Relaxed surfaces of Ni4B3 (Pnma)

Miller indices refer to the conventional cell with roughly a = 11.8 Å, b = 3.0 Å, c = 6.5 Å. A slab's termination, or an adsorbate's site, needn't be the most stable one. Unless it was free, the lattice is the bulk crystal's, which may come from another functional.

A (013) slab (72 B and 96 Ni atoms), relaxed in PBEsol:
168
Lattice="11.0496 0 0 0 11.8023 0 0 0 23.698" pbc="T T F"
Ni 6.835 1.838 7.239
Ni 1.311 4.063 7.239
B 7.048 6.366 7.218
B 1.523 11.337 7.218
Ni 10.672 2.339 7.253
B 8.759 2.753 7.317
B 3.234 3.148 7.317
Ni 5.147 3.562 7.253
Ni 5.148 7.428 7.264
Ni 10.673 10.275 7.264
B 1.628 6.125 7.397
B 7.152 11.579 7.397
B 5.489 0.247 7.505
B 0.06 0.445 7.535
Ni 8.969 0.644 7.52
Ni 3.444 5.258 7.52
B 5.585 5.456 7.535
B 11.014 5.654 7.505
Ni 9.093 6.509 7.472
Ni 3.568 11.195 7.472
Ni 7.457 8.267 7.664
Ni 1.932 9.437 7.664
Ni 1.931 1.508 7.851
Ni 7.456 4.393 7.851
B 9.415 8.548 7.902
B 3.89 9.155 7.902
Ni 0.264 7.623 7.991
Ni 5.789 10.08 7.991
Ni 4.398 1.679 8.557
Ni 9.923 4.222 8.557
Ni 2.669 7.334 8.712
Ni 8.194 10.37 8.712
B 6.27 2.937 8.82
B 0.745 2.965 8.82
B 4.538 6.369 8.818
B 10.062 11.334 8.818
B 10.223 6.22 9.084
B 4.698 11.483 9.084
B 2.956 0.322 9.217
Ni 8.282 2.389 9.162
Ni 2.757 3.513 9.162
B 8.481 5.579 9.217
Ni 6.572 6.529 9.238
Ni 1.047 11.175 9.238
Ni 6.586 0.567 9.303
Ni 1.061 5.334 9.303
B 8.68 0.453 9.537
B 3.155 5.448 9.537
Ni 4.913 8.326 9.475
B 6.885 8.791 9.501
B 1.36 8.913 9.501
Ni 10.438 9.377 9.475
Ni 10.588 1.422 9.65
Ni 5.063 4.479 9.65
Ni 8.8 7.605 9.775
Ni 3.275 10.098 9.775
Ni 1.96 1.725 10.5
Ni 7.485 4.176 10.5
Ni 0.184 7.338 10.585
Ni 5.709 10.365 10.585
Ni 5.872 2.385 10.732
B 3.933 2.878 10.667
B 9.458 3.023 10.667
Ni 0.347 3.516 10.732
B 2.12 6.384 10.678
B 7.645 11.319 10.678
B 7.781 6.171 10.845
B 2.256 11.532 10.845
Ni 4.178 0.631 10.923
Ni 9.703 5.27 10.923
Ni 4.185 6.518 10.948
Ni 9.71 11.185 10.948
B 0.55 0.296 11.071
B 6.075 5.605 11.071
Ni 2.479 8.267 11.146
Ni 8.004 9.437 11.146
B 6.251 0.474 11.318
B 0.726 5.427 11.318
Ni 8.16 1.418 11.438
Ni 2.635 4.483 11.438
B 4.428 8.782 11.352
B 9.952 8.922 11.352
Ni 6.379 7.654 11.488
Ni 0.854 10.049 11.488
Ni 10.577 1.753 12.21
Ni 5.052 4.148 12.21
B 1.478 2.88 12.346
B 7.003 3.021 12.346
Ni 8.795 7.319 12.26
Ni 3.271 10.384 12.26
B 10.704 6.375 12.38
B 5.18 11.328 12.38
Ni 3.427 2.365 12.552
Ni 8.951 3.536 12.552
B 5.356 6.197 12.627
B 10.881 11.506 12.627
Ni 1.721 0.617 12.75
Ni 7.246 5.284 12.75
Ni 1.728 6.532 12.775
Ni 7.252 11.172 12.775
B 9.175 0.27 12.853
B 3.65 5.631 12.853
B 3.786 0.483 13.02
B 9.31 5.418 13.02
Ni 0.034 8.286 12.966
B 1.973 8.779 13.03
B 7.498 8.925 13.03
Ni 5.559 9.417 12.966
Ni 5.722 1.437 13.113
Ni 0.197 4.464 13.113
Ni 3.946 7.626 13.198
Ni 9.471 10.077 13.198
Ni 8.156 1.704 13.923
Ni 2.631 4.197 13.923
Ni 6.368 7.323 14.048
Ni 0.843 10.38 14.048
Ni 0.993 2.425 14.223
B 10.071 2.89 14.197
B 4.546 3.012 14.197
Ni 6.517 3.476 14.223
B 8.276 6.354 14.161
B 2.751 11.35 14.161
Ni 10.369 6.468 14.395
Ni 4.845 11.235 14.395
Ni 10.383 0.627 14.46
Ni 4.859 5.274 14.46
B 2.95 6.223 14.481
Ni 8.674 8.29 14.536
Ni 3.149 9.414 14.536
B 8.475 11.481 14.481
B 6.732 0.319 14.614
B 1.208 5.582 14.614
B 1.368 0.468 14.88
B 6.893 5.433 14.88
B 10.685 8.838 14.878
B 5.161 8.866 14.878
Ni 3.237 1.433 14.986
Ni 8.761 4.468 14.986
Ni 1.508 7.58 15.141
Ni 7.033 10.123 15.141
Ni 5.642 1.722 15.707
Ni 0.117 4.179 15.707
B 7.541 2.647 15.796
B 2.016 3.254 15.796
Ni 3.975 7.409 15.847
Ni 9.499 10.294 15.847
Ni 9.499 2.366 16.034
Ni 3.974 3.535 16.034
Ni 7.863 0.607 16.226
Ni 2.338 5.294 16.226
B 0.417 6.148 16.193
B 5.846 6.346 16.163
Ni 7.987 6.545 16.178
Ni 2.462 11.159 16.178
B 0.321 11.357 16.163
B 5.941 11.556 16.193
B 4.278 0.224 16.301
B 9.803 5.678 16.301
Ni 0.758 1.527 16.434
Ni 6.282 4.374 16.434
Ni 6.284 8.24 16.445
B 8.196 8.654 16.381
B 2.672 9.05 16.381
Ni 0.759 9.463 16.445
B 9.908 0.465 16.48
B 4.383 5.436 16.48
Ni 10.12 7.74 16.459
Ni 4.595 9.964 16.459

A (101) slab (24 B and 32 Ni atoms), relaxed in PBEsol with the first 22 atoms held:
56
Lattice="2.9813 0 0 0 13.4684 0 0 0 24.826" pbc="T T F"
B 0.745 1.19 10.599
Ni 0.745 7.138 10.557
B 0.745 11.765 10.668
Ni 0.745 9.624 10.763
B 0.745 5.169 10.919
B 2.236 4.209 11.12
Ni 2.236 13.222 11.276
B 2.236 8.188 11.44
B 2.236 11.081 11.371
Ni 2.236 2.24 11.483
Ni 2.236 5.992 12.15
Ni 0.745 3.942 12.676
Ni 0.745 11.679 12.726
Ni 2.236 9.72 12.839
Ni 0.745 1.026 12.97
Ni 0.745 7.814 13.067
B 2.236 13.049 13.357
B 2.236 2.601 13.526
B 0.745 5.791 13.645
B 2.236 6.713 14.08
B 0.745 9.903 14.199
B 0.745 12.923 14.368
Ni 0.745 8.652 7.102
Ni 0.745 0.691 7.16
Ni 2.236 6.638 7.258
Ni 0.745 11.457 7.358
Ni 0.745 4.673 7.625
B 2.236 9.948 7.553
B 2.236 12.97 7.808
B 0.745 2.613 7.902
B 2.236 3.515 8.17
B 0.745 6.85 8.482
B 0.745 9.841 8.653
Ni 2.236 1.584 8.926
Ni 2.236 8.432 9.098
Ni 2.236 11.165 9.318
Ni 0.745 13.122 9.254
Ni 2.236 5.445 9.44
Ni 0.745 3.367 9.903
Ni 2.236 4.684 14.604
Ni 2.236 11.475 14.726
Ni 0.745 2.75 14.873
Ni 2.236 0.793 14.984
Ni 2.236 8.555 15.015
Ni 0.745 6.519 15.626
Ni 0.745 10.27 16.194
B 0.745 4.206 16.271
Ni 0.745 12.732 16.486
B 0.745 1.348 16.695
B 2.236 7.28 16.849
B 0.745 8.215 16.837
Ni 2.236 2.735 16.878
B 2.236 11.271 16.863
B 2.236 0.654 17.013
Ni 2.236 5.236 17.052
Ni 2.236 9.169 17.629

A (100) slab (12 B and 16 Ni atoms), relaxed in PBEsol with the first 10 atoms held:
28
Lattice="2.9813 0 0 0 6.4886 0 0 0 25.1651" pbc="T T F"
B 0.745 3.657 10.821
B 2.236 0.143 10.991
Ni 0.745 1.619 11.12
Ni 0.745 5.397 11.975
Ni 2.236 3.299 12.274
Ni 2.236 0.774 12.891
B 0.745 2.054 13.385
B 2.236 5.298 13.56
Ni 0.745 4.018 14.054
Ni 0.745 0.055 14.671
Ni 2.236 2.448 7.036
B 0.745 1.362 7.691
B 2.236 4.332 7.87
Ni 0.745 5.747 8.016
Ni 0.745 3.239 8.734
Ni 2.236 1.104 9.076
Ni 2.236 4.888 9.917
B 0.745 6.344 10.02
B 2.236 2.846 10.254
Ni 2.236 2.172 14.971
Ni 2.236 4.851 15.77
B 0.745 3.36 15.954
B 2.236 0.444 16.109
B 0.745 6.048 16.761
Ni 0.745 1.647 17.024
B 2.236 3.083 17.001
Ni 0.745 4.227 17.742
Ni 2.236 6.294 18.003

A (001) slab (48 B and 64 Ni atoms), relaxed in PBEsol with the first 38 atoms held:
112
Lattice="5.9626 0 0 0 11.8023 0 0 0 26.9572" pbc="T T F"
B 2.236 5.432 11.152
B 5.217 5.432 11.152
B 2.236 0.299 11.421
B 5.217 0.299 11.421
Ni 2.236 3.532 11.783
Ni 5.217 3.532 11.783
Ni 2.236 7.354 12.1
Ni 5.217 7.354 12.1
B 0.745 8.939 12.199
B 3.727 8.939 12.199
Ni 0.745 5.304 12.627
Ni 3.727 5.304 12.627
Ni 0.745 11.205 12.634
Ni 3.727 11.205 12.634
B 0.745 3.038 13.062
B 3.727 3.038 13.062
Ni 2.236 1.453 13.161
Ni 5.217 1.453 13.161
Ni 2.236 9.433 13.479
Ni 5.217 9.433 13.479
B 2.236 6.2 13.84
B 5.217 6.2 13.84
B 2.236 11.333 14.11
B 5.217 11.333 14.11
Ni 0.745 7.653 14.198
Ni 3.727 7.653 14.198
Ni 2.236 4.149 14.308
Ni 5.217 4.149 14.308
B 0.745 0.469 14.396
B 3.727 0.469 14.396
B 0.745 5.602 14.665
B 3.727 5.602 14.665
Ni 0.745 2.369 15.027
Ni 3.727 2.369 15.027
Ni 0.745 10.35 15.344
Ni 3.727 10.35 15.344
B 2.236 8.765 15.443
B 5.217 8.765 15.443
Ni 2.236 9.46 7.115
B 5.217 6.38 7.435
B 2.236 6.51 7.43
B 5.217 1.098 7.503
B 2.236 11.37 7.621
B 0.752 0.417 7.799
B 3.72 0.417 7.799
B 0.77 5.72 7.779
B 3.701 5.72 7.779
Ni 0.649 7.784 7.837
Ni 3.823 7.784 7.837
Ni 2.236 4.425 8.015
Ni 5.217 4.434 7.964
Ni 0.644 2.427 8.469
Ni 3.828 2.427 8.469
Ni 0.707 10.35 8.854
Ni 3.765 10.35 8.854
B 2.236 8.872 8.974
B 5.217 8.876 9.044
Ni 5.217 0.547 9.416
Ni 2.236 0.682 9.351
Ni 2.236 6.578 9.477
Ni 5.217 6.57 9.495
B 2.236 2.916 9.692
B 5.217 2.911 9.805
Ni 0.742 4.445 9.955
Ni 3.73 4.445 9.955
Ni 0.76 8.312 10.278
Ni 3.712 8.312 10.278
B 0.748 11.517 10.552
B 3.724 11.517 10.552
B 0.751 6.372 10.861
B 3.721 6.372 10.861
Ni 2.236 10.083 10.963
Ni 5.217 10.066 10.96
Ni 0.745 1.747 11.07
Ni 3.726 1.747 11.07
Ni 2.236 0.564 15.886
Ni 5.217 0.572 15.881
Ni 2.236 6.472 15.924
Ni 5.217 6.474 15.92
B 2.236 2.885 16.29
B 5.217 2.88 16.287
Ni 0.741 4.461 16.414
Ni 3.731 4.461 16.414
Ni 0.741 8.268 16.669
Ni 3.731 8.268 16.669
B 0.763 11.486 17.09
B 3.709 11.486 17.09
Ni 5.217 10.065 17.323
Ni 0.756 1.732 17.477
Ni 3.716 1.732 17.477
B 0.755 6.413 17.453
B 3.717 6.413 17.453
Ni 2.236 9.958 17.532
B 5.217 5.443 17.763
B 2.236 5.491 17.809
B 2.236 0.212 18.032
B 5.217 0.266 17.993
Ni 2.236 3.524 18.255
Ni 5.217 3.503 18.25
Ni 5.217 7.375 18.485
Ni 2.236 7.515 18.526
B 0.684 9.055 18.562
B 3.788 9.055 18.562
Ni 0.735 5.208 19.057
Ni 3.737 5.208 19.057
Ni 0.701 11.161 19.069
Ni 3.771 11.161 19.069
B 0.749 2.8 19.268
B 3.723 2.8 19.268
Ni 2.236 1.488 19.541
Ni 5.217 1.485 19.548
Ni 5.217 9.322 19.842

A (301) slab (48 B and 64 Ni atoms), relaxed in PBEsol with the first 41 atoms held:
112
Lattice="2.9813 0 0 0 22.7643 0 0 0 27.1609" pbc="T T F"
B 2.236 22.66 11.122
Ni 2.236 6.963 11.156
B 0.745 5.461 11.294
Ni 2.236 1.923 11.569
Ni 2.236 9.724 11.83
B 0.745 8.158 12.031
Ni 0.745 17.726 12.178
B 0.745 19.785 12.179
Ni 2.236 15.69 12.293
Ni 2.236 4.402 12.35
B 2.236 13.314 12.357
Ni 0.745 0.385 12.718
B 0.745 2.761 12.655
Ni 0.745 11.673 12.661
B 2.236 19.054 12.833
Ni 2.236 21.113 12.834
B 2.236 7.917 12.981
Ni 0.745 6.351 13.182
Ni 0.745 14.152 13.443
B 2.236 10.614 13.718
Ni 0.745 9.112 13.856
B 0.745 16.179 13.89
Ni 2.236 2.023 14.062
Ni 2.236 17.529 14.13
B 2.236 22.702 14.146
Ni 0.745 4.094 14.246
B 0.745 21.686 14.23
Ni 0.745 19.6 14.314
B 2.236 5.444 14.486
Ni 2.236 12.512 14.52
B 0.745 11.009 14.658
Ni 2.236 7.471 14.933
Ni 2.236 15.272 15.194
B 0.745 13.707 15.395
Ni 0.745 0.51 15.542
B 0.745 2.569 15.543
Ni 2.236 9.95 15.714
B 2.236 18.863 15.721
Ni 2.236 21.238 15.657
B 0.745 8.309 16.019
Ni 0.745 17.221 16.025
B 2.236 22.25 7.113
B 0.745 0.162 7.289
Ni 0.745 20.928 7.276
Ni 2.236 6.465 7.378
B 2.236 11.379 7.416
B 0.745 5.231 7.541
B 0.745 10.655 7.455
Ni 2.236 13.623 7.468
Ni 0.745 15.922 7.529
Ni 0.745 8.559 7.687
Ni 2.236 1.394 7.809
B 2.236 17.13 8.056
Ni 2.236 19.133 8.166
Ni 2.236 4.191 8.439
B 0.745 2.586 8.618
B 0.745 14.261 8.674
Ni 0.745 12.176 8.837
B 2.236 7.88 8.875
Ni 2.236 10.134 9.024
Ni 2.236 21.531 9.092
B 0.745 20.044 9.187
Ni 0.745 6.175 9.321
Ni 0.745 17.655 9.379
B 2.236 2.37 9.54
B 2.236 13.491 9.466
Ni 2.236 15.552 9.462
Ni 0.745 0.824 9.847
Ni 0.745 8.589 10.107
B 2.236 5.053 10.362
Ni 0.745 3.562 10.47
B 0.745 10.63 10.528
Ni 2.236 19.263 10.712
Ni 2.236 11.989 10.78
B 2.236 17.159 10.791
Ni 0.745 14.051 10.91
B 0.745 16.137 10.868
Ni 0.745 21.326 10.925
Ni 0.745 5.927 16.083
B 2.236 1.832 16.2
Ni 2.236 3.913 16.195
B 2.236 13.461 16.346
Ni 0.745 11.92 16.564
Ni 0.745 19.714 16.842
B 2.236 16.188 17.074
Ni 0.745 14.71 17.181
Ni 2.236 7.588 17.348
B 0.745 21.709 17.312
Ni 2.236 0.272 17.446
Ni 0.745 2.35 17.629
B 0.745 4.511 17.649
B 2.236 5.538 17.565
Ni 0.745 9.595 17.61
Ni 2.236 18.059 17.822
B 2.236 10.969 17.971
B 0.745 16.619 18.058
Ni 2.236 13.129 18.341
Ni 2.236 20.83 18.619
Ni 2.236 3.92 18.851
Ni 0.745 6.153 18.931
B 2.236 1.55 19.116
Ni 2.236 15.51 19.073
B 0.745 19.568 19.088
Ni 0.745 11.486 19.189
B 0.745 14.032 19.178
Ni 0.745 0.109 19.261
B 0.745 8.172 19.293
B 2.236 7.435 19.453
Ni 2.236 9.471 19.501
B 2.236 19.027 19.644
Ni 0.745 17.662 19.762
Ni 0.745 2.401 20.089

A (201) slab (36 B and 48 Ni atoms), relaxed in PBEsol with the first 35 atoms held:
84
Lattice="2.9813 0 0 0 17.5415 0 0 0 27.6737" pbc="T T F"
Ni 0.745 4.368 11.356
B 2.236 6.037 11.372
Ni 0.745 14.167 11.457
Ni 2.236 8.381 11.765
Ni 0.745 1.625 12.037
Ni 0.745 10.401 12.042
B 2.236 15.447 11.952
B 2.236 3.126 12.19
B 0.745 12.422 12.438
Ni 0.745 6.651 12.598
Ni 2.236 17.35 12.779
B 2.236 11.579 12.939
B 0.745 3.334 13.188
Ni 2.236 4.835 13.341
Ni 2.236 13.6 13.336
B 0.745 8.555 13.425
Ni 0.745 15.62 13.613
Ni 2.236 9.834 13.921
B 0.745 0.423 14.006
Ni 2.236 2.092 14.022
B 0.745 5.84 14.428
Ni 2.236 7.415 14.531
Ni 0.745 11.831 14.498
B 0.745 13.894 14.815
B 2.236 14.907 14.928
Ni 0.745 3.845 15.212
Ni 2.236 16.971 15.245
B 2.236 5.42 15.315
Ni 0.745 9.168 15.721
B 2.236 10.838 15.737
Ni 0.745 1.426 15.823
Ni 2.236 13.181 16.131
B 2.236 2.705 16.318
Ni 0.745 6.425 16.403
Ni 0.745 15.202 16.408
Ni 0.745 17.12 7.089
B 2.236 1.051 7.221
Ni 2.236 3.536 7.655
Ni 0.745 5.573 7.732
Ni 0.745 14.447 7.696
B 2.236 15.779 7.718
Ni 0.745 1.771 8.198
B 2.236 6.807 8.181
B 0.745 7.564 8.168
Ni 2.236 12.605 8.46
B 0.745 16.044 8.83
Ni 2.236 8.714 8.93
B 0.745 3.811 8.95
Ni 2.236 17.524 9.032
Ni 0.745 10.883 9.417
Ni 2.236 5.086 9.563
B 0.745 13.179 9.572
Ni 2.236 14.886 9.676
B 0.745 1.047 10.078
Ni 2.236 2.605 10.153
Ni 0.745 7.002 10.207
B 0.745 9.057 10.39
B 2.236 10.084 10.491
Ni 2.236 12.196 10.931
Ni 0.745 16.596 10.879
B 2.236 0.629 10.964
B 2.236 7.918 16.546
B 0.745 17.227 16.788
Ni 0.745 11.424 16.96
Ni 2.236 4.628 17.121
B 2.236 16.34 17.404
B 0.745 8.162 17.541
Ni 2.236 0.876 17.676
Ni 2.236 9.601 17.693
B 0.745 13.293 17.82
Ni 0.745 2.916 17.907
Ni 2.236 14.554 18.298
Ni 2.236 6.846 18.35
B 0.745 5.119 18.468
Ni 0.745 16.756 18.733
Ni 2.236 12.124 18.822
B 0.745 1.346 19.192
B 0.745 10.722 19.164
B 2.236 2.134 19.298
Ni 2.236 4.217 19.505
Ni 0.745 8.655 19.566
B 2.236 10.211 19.631
Ni 0.745 6.227 20.209
B 2.236 7.484 20.261

A (311) slab (60 B and 80 Ni atoms), relaxed in PBEsol:
140
Lattice="7.1407 0 0 -3.4066 14.3298 0 0 0 25.0088" pbc="T T F"
Ni 4.919 1.046 6.995
Ni -0.025 2.209 7.221
B 6.665 0.245 7.44
Ni 1.12 4.539 7.445
B 3.276 0.098 7.538
Ni 4.656 7.855 7.582
B 0.512 11.275 7.598
Ni 1.439 13.037 7.575
Ni 3.159 5.909 7.662
B 4.401 11.287 7.729
Ni -1.037 12.557 7.725
B 2.976 3.929 7.836
B -0.778 4.009 7.755
Ni -1.171 10.063 7.756
B 5.38 2.609 8.117
B 1.668 2.756 8.114
B 4.002 9.627 8.21
B 0.732 9.705 8.376
Ni 2.413 10.916 8.369
Ni 1.41 0.631 8.533
Ni 2.309 8.334 8.541
Ni 3.745 12.969 8.451
B 1.449 6.389 8.571
Ni 3.473 2.046 8.713
Ni -0.165 7.873 8.74
B 5.111 6.488 8.849
Ni 4.617 4.332 8.945
Ni -0.313 5.487 9.035
Ni 5.953 0.713 9.319
Ni 0.202 13.929 9.376
Ni -0.11 3.088 9.536
B 2.031 12.894 9.527
B -1.632 13.073 9.61
Ni 2.069 4.327 9.707
B -0.664 9.666 9.669
Ni 0.276 11.507 9.68
Ni -2.299 11.034 9.848
B 1.747 2.278 9.906
Ni 3.377 6.395 9.87
Ni 4.752 8.459 9.917
B 3.152 9.74 9.862
B 5.071 2.529 9.958
B 4.207 1.078 10.524
B 0.383 1.26 10.488
B 2.797 8.132 10.616
Ni 1.191 9.401 10.574
Ni 1.033 6.821 10.73
B -0.535 8.207 10.761
Ni 2.545 11.436 10.81
B 0.29 4.806 10.905
Ni 3.828 13.508 10.907
Ni 2.205 0.549 11.042
Ni -1.483 6.344 10.985
B 3.866 4.914 11.084
Ni 3.342 2.834 11.262
Ni 5.631 3.936 11.323
Ni -1.034 12.447 11.462
Ni 1.319 13.501 11.536
Ni 5.817 1.522 11.725
Ni 0.815 2.837 11.824
Ni -0.962 10.017 11.774
B 0.766 11.432 11.762
B 4.327 11.557 11.861
Ni 2.089 4.896 12.035
B -1.934 8.144 11.951
Ni 3.646 9.507 12.025
B 1.89 8.215 12.146
B 0.514 0.773 12.238
Ni 3.485 6.923 12.207
B 3.842 0.982 12.255
Ni -0.078 7.909 12.802
B -0.435 13.85 12.754
B 2.893 14.059 12.771
B 1.516 6.617 12.863
Ni -0.239 5.325 12.983
Ni 1.318 9.937 12.973
B 6.22 3.275 13.148
B 5.341 6.688 13.058
B 2.641 3.4 13.247
Ni 4.369 4.815 13.235
Ni 2.592 11.996 13.185
Ni -2.411 13.31 13.283
Ni 2.087 1.331 13.472
Ni 4.44 2.385 13.547
Ni -2.224 10.896 13.686
Ni 0.065 11.998 13.747
B -0.46 9.918 13.924
Ni 4.889 8.488 14.023
Ni 1.201 14.283 13.967
Ni 6.72 1.324 14.102
B 3.117 10.026 14.104
Ni 0.861 3.396 14.199
B 3.941 6.625 14.248
Ni 2.373 8.011 14.279
Ni 2.216 5.431 14.434
B 0.61 6.7 14.393
B 3.024 13.572 14.521
B -0.801 13.754 14.485
B 0.255 5.092 15.147
Ni -1.345 6.373 15.092
Ni 0.03 8.438 15.139
B -1.664 12.303 15.051
B 1.66 12.554 15.102
Ni 5.706 3.798 15.161
Ni 3.13 3.325 15.329
B 4.071 5.167 15.34
Ni 1.338 10.505 15.302
B 5.038 1.759 15.399
B 1.376 1.938 15.482
Ni 3.517 11.744 15.473
Ni 3.205 0.903 15.633
Ni -2.546 14.119 15.69
Ni 3.72 9.345 15.974
Ni -1.21 10.5 16.064
B -1.704 8.344 16.16
Ni 3.572 6.959 16.269
Ni -0.067 12.786 16.296
B 1.958 8.443 16.438
Ni 1.097 6.498 16.468
Ni 1.996 14.201 16.475
Ni -0.338 1.863 16.558
Ni 0.993 3.916 16.64
B 2.675 5.127 16.633
B -0.596 5.205 16.799
B 1.738 12.076 16.894
B -1.973 12.223 16.892
B 0.431 10.903 17.173
Ni 4.444 2.275 17.283
B 6.147 3.545 17.28
Ni 4.578 4.769 17.253
Ni 0.247 8.923 17.347
B 4.185 10.823 17.254
Ni 1.967 1.795 17.434
B 2.895 3.558 17.41
Ni -1.249 6.977 17.427
B 3.537 0.405 17.471
B 0.149 0.257 17.569
Ni 2.287 10.293 17.564
Ni 3.432 12.623 17.788
Ni -1.512 13.786 18.014

A (302) slab (60 B and 80 Ni atoms), relaxed in PBEsol with the first 54 atoms held:
140
Lattice="2.9813 0 0 0 30.5957 0 0 0 27.2691" pbc="T T F"
B 0.745 13.08 11.204
Ni 2.236 20.917 11.23
Ni 2.236 24.708 11.215
Ni 2.236 17.106 11.272
Ni 2.236 2.742 11.434
Ni 2.236 14.624 11.531
Ni 0.745 10.994 11.695
Ni 0.745 22.877 11.792
Ni 0.745 0.911 12.011
Ni 0.745 4.702 11.996
Ni 0.745 8.513 11.955
B 2.236 12.538 12.022
Ni 0.745 19 12.128
B 0.745 28.139 12.122
B 0.745 25.141 12.516
Ni 2.236 29.602 12.487
B 2.236 9.708 12.627
B 0.745 6.645 12.677
B 0.745 20.997 12.736
Ni 2.236 26.791 12.77
Ni 0.745 16.19 12.959
B 2.236 21.984 12.993
B 0.745 2.677 13.102
B 2.236 5.739 13.052
Ni 0.745 13.378 13.242
B 2.236 17.84 13.213
B 2.236 14.842 13.607
Ni 2.236 23.981 13.601
Ni 2.236 7.683 13.733
Ni 2.236 11.474 13.718
B 0.745 30.442 13.707
Ni 2.236 3.872 13.774
Ni 2.236 20.104 13.937
Ni 2.236 1.391 14.034
Ni 0.745 28.356 14.198
Ni 0.745 9.643 14.295
Ni 0.745 18.273 14.514
Ni 0.745 22.064 14.499
Ni 0.745 25.875 14.458
B 2.236 29.9 14.525
Ni 0.745 5.766 14.631
B 0.745 14.905 14.625
B 0.745 11.907 15.019
Ni 2.236 16.369 14.99
B 2.236 27.07 15.13
B 0.745 7.763 15.239
B 0.745 24.007 15.18
Ni 2.236 13.557 15.273
Ni 0.745 2.956 15.462
B 2.236 8.75 15.496
B 0.745 20.039 15.605
B 2.236 23.101 15.555
Ni 0.745 0.144 15.745
B 2.236 4.606 15.716
Ni 0.745 0.466 7.166
B 2.236 1.649 7.581
B 0.745 2.404 7.732
B 0.745 17.315 7.707
B 2.236 17.712 7.876
Ni 0.745 12.072 8.052
Ni 0.745 9.321 8.26
B 2.236 13.491 8.378
B 0.745 29.223 8.359
B 2.236 10.638 8.48
Ni 2.236 3.428 8.653
Ni 2.236 19.736 8.732
B 0.745 26.379 8.737
Ni 2.236 7.388 8.762
Ni 2.236 30.343 8.812
Ni 2.236 15.979 9.025
Ni 2.236 27.859 8.988
B 2.236 25.766 9.174
Ni 0.745 24.358 9.254
Ni 0.745 21.858 9.448
Ni 0.745 5.54 9.459
Ni 0.745 14.11 9.452
B 0.745 10.74 9.606
Ni 0.745 17.956 9.599
Ni 0.745 1.597 9.699
B 0.745 7.792 9.948
Ni 2.236 12.19 10.016
B 0.745 19.971 10.09
B 2.236 23.016 10.099
B 0.745 3.599 10.158
Ni 2.236 9.469 10.283
B 2.236 4.593 10.396
B 0.745 15.92 10.537
Ni 0.745 29.423 10.49
B 2.236 18.976 10.586
B 2.236 0.541 10.7
Ni 0.745 26.625 10.756
Ni 2.236 6.63 11.148
B 2.236 28.046 11.096
B 2.236 1.597 16.101
Ni 2.236 10.721 16.133
B 0.745 17.205 16.196
Ni 2.236 25.064 16.222
Ni 2.236 28.824 16.192
Ni 2.236 21.23 16.272
Ni 2.236 6.841 16.412
Ni 2.236 18.744 16.5
Ni 0.745 15.141 16.713
Ni 0.745 12.641 16.921
Ni 0.745 26.995 16.883
Ni 0.745 4.996 17.007
Ni 0.745 8.802 17.021
B 2.236 16.663 17.012
B 0.745 1.692 17.115
Ni 0.745 23.108 17.059
Ni 2.236 3.095 17.476
B 0.745 29.157 17.599
Ni 2.236 0.269 17.733
B 0.745 10.815 17.734
B 2.236 13.776 17.761
Ni 0.745 20.258 17.928
B 0.745 25.23 17.957
B 0.745 6.722 18.092
B 2.236 26.157 18.057
B 2.236 9.807 18.164
Ni 0.745 17.569 18.201
B 2.236 21.92 18.259
Ni 2.236 28.168 18.522
B 2.236 18.998 18.612
Ni 2.236 11.814 18.661
Ni 2.236 24.196 18.706
Ni 2.236 7.858 18.783
Ni 2.236 15.68 18.768
Ni 2.236 5.399 18.951
B 0.745 3.989 19.074
Ni 0.745 13.865 19.08
Ni 0.745 1.897 19.191
Ni 0.745 9.824 19.444
Ni 0.745 22.358 19.425
B 2.236 3.4 19.485
Ni 0.745 30.01 19.5
B 2.236 0.64 19.722
B 0.745 16.239 19.84
B 0.745 19.106 19.752
Ni 2.236 20.428 19.946
Ni 2.236 17.688 20.182
